Relaxed surfaces of Ag2HgSnSe3S (Cm)

Miller indices refer to the conventional cell with roughly a = 8.5 Å, b = 8.6 Å, c = 7.5 Å, beta = 124.4°. A slab's termination, or an adsorbate's site, needn't be the most stable one. Unless it was free, the lattice is the bulk crystal's, which may come from another functional.

A (001) slab (6 Ag, 3 Hg, 3 S, 9 Se and 3 Sn atoms), relaxed in r2SCAN+rVV10 with the first 14 atoms held:
24
Lattice="5.9213 0 0 -0.0737 5.9209 0 0 0 32.6292" pbc="T T F"
S 2.931 2.967 11.724
Se 5.724 5.795 11.965
Ag 4.415 1.726 13.276
Ag 1.671 4.436 13.276
Se 2.999 0.137 14.883
Se 0.1 3.001 14.883
Sn 1.423 1.441 16.413
Hg 4.279 4.333 16.413
S 0.029 0.029 17.801
Se 2.822 2.857 18.041
Ag 4.69 1.498 19.353
Ag 1.439 4.709 19.353
Se 3.119 0.062 20.959
Se 0.023 3.12 20.959
Ag 1.407 4.397 8.544
Se 5.544 2.748 8.744
Se 3.266 0.124 8.764
Hg 1.379 1.339 10.291
Sn 4.349 4.369 10.34
Sn 4.392 4.442 22.496
Hg 1.471 1.466 22.571
S 3.228 2.896 23.969
Se 5.64 0.146 24.129
Ag 1.477 4.439 24.237

A (010) slab (6 Ag, 3 Hg, 3 S, 9 Se and 3 Sn atoms), relaxed in r2SCAN+rVV10:
24
Lattice="7.347 0 0 -2.6692 6.8826 0 0 0 26.9004" pbc="T T F"
Se 2.634 0.729 7.002
Ag 0.472 0.597 8.124
Se 1.366 4.225 8.899
Sn 1.036 6.83 9.076
S 5.875 1.025 9.376
Hg -0.872 3.688 9.878
Ag 4.595 6.762 11.095
Se 2.454 0.578 11.254
Ag 1.925 3.185 11.269
Se 4.545 4.123 11.47
Se 6.285 0.779 13.45
Sn 5.98 3.315 13.45
S 0.952 4.071 13.45
Hg 1.111 6.778 13.45
Se 4.545 4.123 15.43
Se 2.454 0.578 15.647
Ag 1.925 3.185 15.631
Ag 4.595 6.762 15.805
Hg -0.872 3.688 17.022
S 5.875 1.025 17.524
Sn 1.036 6.83 17.824
Se 1.366 4.225 18.002
Ag 0.472 0.597 18.776
Se 2.634 0.729 19.898

A (001) slab (6 Ag, 3 Hg, 3 S, 9 Se and 3 Sn atoms), relaxed in r2SCAN+rVV10 with the first 12 atoms held:
24
Lattice="5.9213 0 0 -0.0737 5.9209 0 0 0 31.0228" pbc="T T F"
Ag 4.647 1.454 11.67
Ag 1.396 4.665 11.67
Se 3.076 0.018 13.276
Se -0.02 3.076 13.276
Hg 1.334 1.351 14.806
Sn 4.325 4.38 14.806
S 2.931 2.967 16.194
Se 5.724 5.795 16.435
Ag 4.415 1.726 17.746
Ag 1.671 4.436 17.746
Se 2.999 0.137 19.353
Se 0.1 3.001 19.353
Se 2.871 0.095 7.226
Se 0.06 2.872 7.226
Hg 4.287 4.34 8.532
Sn 1.431 1.449 8.794
S 0.009 0.01 10.169
Se 2.863 2.899 10.397
Sn 1.831 1.854 20.944
Hg 4.329 4.383 20.991
S 0.244 0.247 21.955
Ag 4.663 1.771 22.924
Ag 1.713 4.684 22.924
Se 3.922 3.971 23.647

A (11-1) slab (12 Ag, 6 Hg, 6 S, 18 Se and 6 Sn atoms), relaxed in r2SCAN+rVV10 with the first 22 atoms held:
48
Lattice="7.382 0 0 2.6566 10.8591 0 0 0 30.3455" pbc="T T F"
Se 2.55 4.293 11.993
Se 7.569 9.723 11.993
Hg 6.015 1.243 12.515
Hg 3.652 6.673 12.515
S 1.066 0.56 13.355
S 6.085 5.99 13.355
Ag 2.434 2.53 13.99
Ag 7.454 7.959 13.99
Se 4.912 2.24 14.738
Se 2.55 7.67 14.738
Sn 6.07 4.462 15.234
Sn 3.707 9.892 15.234
Se 1.158 4.012 15.788
Se 6.177 9.442 15.788
Ag 4.797 0.646 16.872
Ag 2.434 6.075 16.872
Se 4.912 5.402 17.308
Se 9.932 10.831 17.308
Hg 0.996 2.352 17.83
Hg 6.015 7.781 17.83
S 3.428 1.669 18.67
S 8.448 7.099 18.67
S 3.899 4.966 7.969
S 8.882 10.008 7.98
Hg 4.181 0.198 8.523
Ag 6.987 1.168 9.12
Se 7.806 6.495 9.107
Ag 5.273 6.591 9.215
Se 2.277 1.508 9.324
Sn 3.757 3.656 9.854
Sn 8.829 8.559 10.038
Se 6.188 3.033 10.608
Se 3.956 8.421 10.568
Ag 7.53 5.353 11.422
Ag 5.187 10.706 11.424
Ag 4.316 3.901 19.431
Ag 9.567 9.206 19.424
Se 6.995 3.462 19.844
Se 4.806 8.892 19.89
Sn 8.439 5.478 20.497
Sn 3.3 0.242 20.643
Se 8.521 10.857 21.214
Ag 4.912 6.736 21.279
Ag 0.688 1.971 21.514
Se 3.242 4.858 21.554
Hg 7.935 8.611 22.056
Se 7.165 6.339 22.605
Se 2.322 0.732 22.859
